Relaxed structures from a DFT study of P on Si's site next to S on O's site in SiO2 (P3221)

They can include metastable forms, forms that only their symmetry keeps from distorting, and reference structures, such as a clean host or a free molecule. Many lattices were held, and may come from another functional. Learned potentials proposed many of the starting structures, and made any amorphous part.

A supercell with the defect (95 O, 1 P, 1 S and 47 Si atoms, charge -1), relaxed in r2SCAN:
144
Lattice="-12.2981 4.2602 0 -2.4596 -12.7805 0 7.3788 4.2602 10.8321" pbc="T T T"
Si -3.563 -6.303 0
Si -6.083 -1.988 0.028
Si -8.57 2.292 0.005
Si -1.173 -1.967 0.127
O -12.058 -5.945 0.473
O -7.112 2.56 0.632
O -4.581 -10.289 0.672
O -7.13 -6.026 0.697
O -2.178 -5.934 0.742
O -9.589 -1.698 0.651
O -4.647 -1.735 0.72
O -11.96 2.284 0.672
O -4.661 1.814 1.05
O -9.643 -6.768 1.069
O -4.641 -6.797 1.097
O -12.03 -2.533 1.147
O -7.123 -2.493 1.154
O -9.497 1.658 1.162
O -2.175 -2.348 1.341
Si -11.121 -6.495 1.683
S 0.303 0.793 1.653
Si -6.077 -6.582 1.787
Si -1.167 -6.545 1.845
Si -8.578 -2.228 1.797
Si -10.942 1.851 1.849
Si -6.089 2.005 1.75
Si -3.681 -2.269 1.905
Si -3.808 -10.897 1.988
O -6.593 -7.983 2.391
O -11.609 -7.866 2.366
O -1.735 -7.928 2.435
O -4.155 -3.734 2.406
O -9.098 -3.622 2.414
O -6.583 0.598 2.38
O -11.447 0.441 2.454
O -2.469 0.914 2.662
O -11.013 -5.364 2.847
O -3.656 -9.63 3.013
O -5.977 -5.516 3
O -8.482 -1.117 2.969
O -6.016 3.075 2.958
O -1.048 -5.499 3.071
O 1.496 -1.385 3.086
O -3.772 -1.281 3.183
Si -10.041 -4.286 3.546
Si -10.064 4.255 3.537
Si -7.489 -8.601 3.587
Si -2.644 -8.557 3.621
Si -5.064 -4.336 3.607
Si -7.49 0.001 3.587
Si -0.103 -4.332 3.651
Si -2.924 -0.061 3.828
O -6.012 -3.184 4.215
O -1.031 -3.147 4.219
O -8.367 -7.447 4.286
O -3.526 -7.402 4.334
O -10.926 -3.135 4.25
O -8.357 1.166 4.278
O 1.38 1.026 4.439
O -8.955 3.727 4.616
O -1.651 -9.186 4.733
O -9.099 -4.963 4.669
O -6.546 -0.674 4.709
O -1.698 -0.658 4.703
O -4.044 3.502 4.664
O -4.127 -4.899 4.798
O -3.854 0.828 4.804
O 0.819 -4.896 4.851
Si -8.461 2.391 5.33
Si -8.517 -6.282 5.388
Si 1.332 -6.306 5.443
Si -6.041 -2.051 5.369
Si -1.137 -2.016 5.366
Si -3.628 -6.276 5.481
Si 1.346 2.26 5.457
Si -3.639 2.234 5.565
O -6.999 2.769 5.93
O -4.588 -1.85 6.036
O 0.312 -1.733 6.01
O -2.11 2.451 6.037
O -2.178 -6.014 6.137
O -7.084 -5.949 6.052
O -9.513 -1.826 6.097
O 2.811 2.573 6.067
O -2.124 -2.554 6.532
O -7.039 -2.541 6.537
O 2.822 -2.331 6.518
O 0.307 -6.822 6.577
O -4.669 -6.747 6.634
O -7.048 6.023 6.574
O 0.373 1.862 6.687
O -4.588 2.139 6.862
Si -1.125 -6.526 7.25
Si -8.464 -2.29 7.239
Si -3.567 -2.29 7.208
Si 1.347 -2.195 7.157
Si -1.121 2.037 7.247
Si 3.8 2.033 7.226
Si -6.158 2.243 7.199
Si -6.131 -6.44 7.266
O -6.815 0.824 7.55
O 0.867 -3.596 7.813
O -1.648 -7.904 7.899
O -8.956 -3.671 7.906
O -4.071 -3.636 7.94
O -1.607 0.647 7.889
O 3.248 0.653 7.85
O -4.288 5.01 7.945
O -3.46 -1.116 8.303
O 1.353 -1.089 8.339
O -0.985 -5.388 8.385
O 3.954 -5.4 8.366
O -6.048 -5.284 8.39
O 3.895 3.129 8.41
O -1.141 3.182 8.392
O -6.237 3.251 8.459
Si -7.352 0.044 8.853
Si -0.055 -4.218 8.993
Si -2.581 0.021 9.016
Si 2.331 0.004 9.01
Si -0.166 4.291 9.04
Si 2.373 -8.509 9.065
Si -5.107 -4.161 9.076
Si -5.212 4.332 9.095
O -5.983 -0.503 9.542
O 1.431 -7.332 9.634
O -1.02 -3.092 9.633
O -6.027 -2.961 9.63
O -1.078 5.479 9.632
O 1.43 1.14 9.717
O -3.509 1.168 9.656
O 4.062 -3.229 9.773
O 6.136 1.158 9.805
O 0.903 -4.812 10.148
O 3.273 -0.709 10.106
O -1.66 -0.601 10.187
O -4.235 3.632 10.177
O 0.751 3.642 10.204
O -4.254 -4.845 10.27
O 5.725 3.663 10.261
P -6.209 -1.707 10.691
Si 1.366 -6.216 10.811
Si -1.179 -2.002 10.818
Si -3.657 2.272 10.821
